Relaxed surfaces of AgInO2 (R-3m)

Miller indices refer to the conventional cell with roughly a = 3.3 Å, c = 18.9 Å. A slab's termination, or an adsorbate's site, needn't be the most stable one. Unless it was free, the lattice is the bulk crystal's, which may come from another functional.

A (01-12) slab with H added as an adsorbate (8 Ag, 1 H, 8 In and 16 O atoms), relaxed in r2SCAN with the first 16 atoms held:
33
Lattice="6.5685 0 0 0 6.5955 0 0 0 23.7709" pbc="T T F"
O 0 3.006 5.998
O 3.284 3.006 5.998
In 1.642 1.882 6.623
In 4.926 1.882 6.623
Ag 0 4.988 6.653
Ag 3.284 4.988 6.653
O 0 0.458 7.07
O 3.284 0.458 7.07
O 1.642 2.156 8.754
O 4.926 2.156 8.754
In 0 0.83 9.259
In 3.284 0.83 9.259
Ag 1.642 4.15 9.332
Ag 4.926 4.15 9.332
O 1.642 6.154 9.862
O 4.926 6.154 9.862
O 0.011 1.335 11.405
O 3.273 1.335 11.405
In 1.642 0.041 12.005
In 4.926 0.083 11.998
Ag 3.298 3.351 11.955
Ag 6.554 3.351 11.955
O 3.291 5.344 12.607
O 6.56 5.344 12.607
O 4.926 0.619 14.168
O 1.641 0.436 14.254
Ag 1.641 2.625 14.267
Ag 4.926 2.701 14.598
In 3.338 5.806 14.702
In 6.513 5.805 14.703
O 4.925 4.662 15.425
O 1.642 4.563 15.497
H 1.643 4.295 16.425

A (01-12) slab (8 Ag, 8 In and 16 O atoms), relaxed in r2SCAN with the first 16 atoms held:
32
Lattice="6.5685 0 0 0 6.5955 0 0 0 23.7709" pbc="T T F"
O 0 3.006 5.998
O 3.284 3.006 5.998
In 1.642 1.882 6.623
In 4.926 1.882 6.623
Ag 0 4.988 6.653
Ag 3.284 4.988 6.653
O 0 0.458 7.07
O 3.284 0.458 7.07
O 1.642 2.156 8.754
O 4.926 2.156 8.754
In 0 0.83 9.259
In 3.284 0.83 9.259
Ag 1.642 4.15 9.332
Ag 4.926 4.15 9.332
O 1.642 6.154 9.862
O 4.926 6.154 9.862
O 0 1.318 11.404
O 3.284 1.318 11.404
Ag 3.284 3.32 11.941
Ag 6.567 3.32 11.942
In 1.642 0.045 12.01
In 4.926 0.046 12.01
O 3.284 5.317 12.516
O 6.568 5.317 12.516
O 1.641 0.421 14.197
O 4.926 0.422 14.198
Ag 1.641 2.487 14.611
Ag 4.926 2.488 14.611
In 3.283 5.592 14.646
In 6.568 5.591 14.647
O 1.642 4.466 15.273
O 4.925 4.467 15.271

A (01-12) slab (3 Ag, 3 In and 6 O atoms), relaxed in r2SCAN:
12
Lattice="3.2842 0 0 0 6.5955 0 0 0 21.0467" pbc="T T F"
O 0 3 7.254
In 1.642 1.867 7.867
Ag 0 4.984 7.901
O 0 0.454 8.321
O 1.642 2.142 10.006
In 0 0.845 10.523
Ag 1.642 4.142 10.523
O 1.642 6.143 11.041
O 0 1.235 12.726
Ag 0 3.3 13.145
In 1.642 6.417 13.18
O 0 5.284 13.793

A (01-12) slab with H added as an adsorbate (6 Ag, 1 H, 6 In and 12 O atoms), relaxed in r2SCAN with the first 14 atoms held:
25
Lattice="6.5685 0 0 0 6.5955 0 0 0 21.0467" pbc="T T F"
O 0 3 6.004
O 3.284 3 6.004
In 1.642 1.867 6.617
In 4.926 1.867 6.617
Ag 0 4.984 6.651
Ag 3.284 4.984 6.651
O 0 0.454 7.071
O 3.284 0.454 7.071
O 1.642 2.142 8.756
O 4.926 2.142 8.756
In 0 0.845 9.273
In 3.284 0.845 9.273
Ag 1.642 4.142 9.273
Ag 4.926 4.142 9.273
O 1.639 6.143 9.881
O 4.929 6.143 9.881
O 3.285 1.402 11.448
O 6.567 1.229 11.533
Ag 0 3.409 11.603
Ag 3.283 3.482 11.883
In 1.696 0.005 11.983
In 4.871 0.004 11.985
O 3.285 5.446 12.696
O 0.001 5.357 12.786
H 6.568 5.097 13.718

A (01-12) slab with H added as an adsorbate (6 Ag, 1 H, 6 In and 12 O atoms), relaxed in r2SCAN with the first 14 atoms held:
25
Lattice="6.5685 0 0 0 6.5955 0 0 0 21.0467" pbc="T T F"
O 0 3 6.004
O 3.284 3 6.004
In 1.642 1.867 6.617
In 4.926 1.867 6.617
Ag 0 4.984 6.651
Ag 3.284 4.984 6.651
O 0 0.454 7.071
O 3.284 0.454 7.071
O 1.642 2.142 8.756
O 4.926 2.142 8.756
In 0 0.845 9.273
In 3.284 0.845 9.273
Ag 1.642 4.142 9.273
Ag 4.926 4.142 9.273
O 1.621 6.148 9.892
O 4.951 6.176 9.935
H 1.175 2.147 11.116
O 0.365 1.667 11.38
O 3.261 1.274 11.523
Ag 3.286 3.324 11.993
Ag 6.213 3.673 12.037
In 1.608 6.438 12.029
In 4.737 6.442 12.064
O 3.167 5.265 12.71
O 6.447 5.677 12.832

A (01-12) slab (6 Ag, 6 In and 12 O atoms), relaxed in HSE06+D4 with the first 14 atoms held:
24
Lattice="6.5685 0 0 0 6.5955 0 0 0 21.0467" pbc="T T F"
O 0 3 6.004
O 3.284 3 6.004
In 1.642 1.867 6.617
In 4.926 1.867 6.617
Ag 0 4.984 6.651
Ag 3.284 4.984 6.651
O 0 0.454 7.071
O 3.284 0.454 7.071
O 1.642 2.142 8.756
O 4.926 2.142 8.756
In 0 0.845 9.273
In 3.284 0.845 9.273
Ag 1.642 4.142 9.273
Ag 4.926 4.142 9.273
O 1.642 6.14 9.764
O 4.926 6.14 9.764
O 0 1.207 11.462
O 3.284 1.207 11.462
Ag 0 3.261 11.905
Ag 3.284 3.261 11.905
In 1.642 6.388 11.891
In 4.926 6.388 11.891
O 0 5.259 12.483
O 3.284 5.259 12.483

A (01-12) slab with H added as an adsorbate (6 Ag, 1 H, 6 In and 12 O atoms), relaxed in HSE06+D4 with the first 14 atoms held:
25
Lattice="6.5685 0 0 0 6.5955 0 0 0 21.0467" pbc="T T F"
O 0 3 6.004
O 3.284 3 6.004
In 1.642 1.867 6.617
In 4.926 1.867 6.617
Ag 0 4.984 6.651
Ag 3.284 4.984 6.651
O 0 0.454 7.071
O 3.284 0.454 7.071
O 1.642 2.142 8.756
O 4.926 2.142 8.756
In 0 0.845 9.273
In 3.284 0.845 9.273
Ag 1.642 4.142 9.273
Ag 4.926 4.142 9.273
O 1.646 6.148 9.845
O 4.923 6.148 9.844
O 0.001 1.175 11.52
O 3.285 1.35 11.463
Ag 6.562 3.389 11.6
Ag 3.286 3.416 11.919
In 1.688 6.546 11.939
In 4.883 6.546 11.939
O 3.285 5.409 12.625
O 0.002 5.393 12.853
H 0.004 5.165 13.79
